Relaxed crystal structures

LiFeMoO4Cl (P21/m), relaxed in r2SCAN+U:
{"group": "P2_1/m", "cell": {"a": 5.061, "b": 6.879, "c": 7.094, "beta": 91.85}, "sites": [["Li", "2a", 0, 0, 0], ["Fe", "2e", 0.3193, 0.25, 0.2505], ["Mo", "2e", 0.5002, 0.25, 0.7632], ["O", "2e", 0.2467, 0.25, 0.9316], ["O", "2e", 0.3526, 0.25, 0.5389], ["O", "4f", 0.2975, 0.5396, 0.2058], ["Cl", "2e", 0.8119, 0.25, 0.2261]]}

GdMoO4Cl (C2/m), relaxed in r2SCAN+U:
{"group": "C2/m", "cell": {"a": 10.328, "b": 7.321, "c": 6.895, "beta": 107.07}, "sites": [["Gd", "4i", 0.2226, 0, 0.1128], ["Mo", "4i", 0.3628, 0, 0.732], ["O", "4i", 0.2954, 0, 0.469], ["O", "4i", 0.4602, 0, 0.2025], ["O", "8j", 0.198, 0.3125, 0.1529], ["Cl", "4i", 0.0103, 0, 0.7633]]}

Ba2NiTeO6 (Fm-3m), relaxed in r2SCAN+U:
{"group": "Fm-3m", "cell": {"a": 8.119}, "sites": [["Ba", "8c", 0.25, 0.25, 0.25], ["Ni", "4a", 0, 0, 0], ["Te", "4b", 0.5, 0.5, 0.5], ["O", "24e", 0.2611, 0, 0]]}
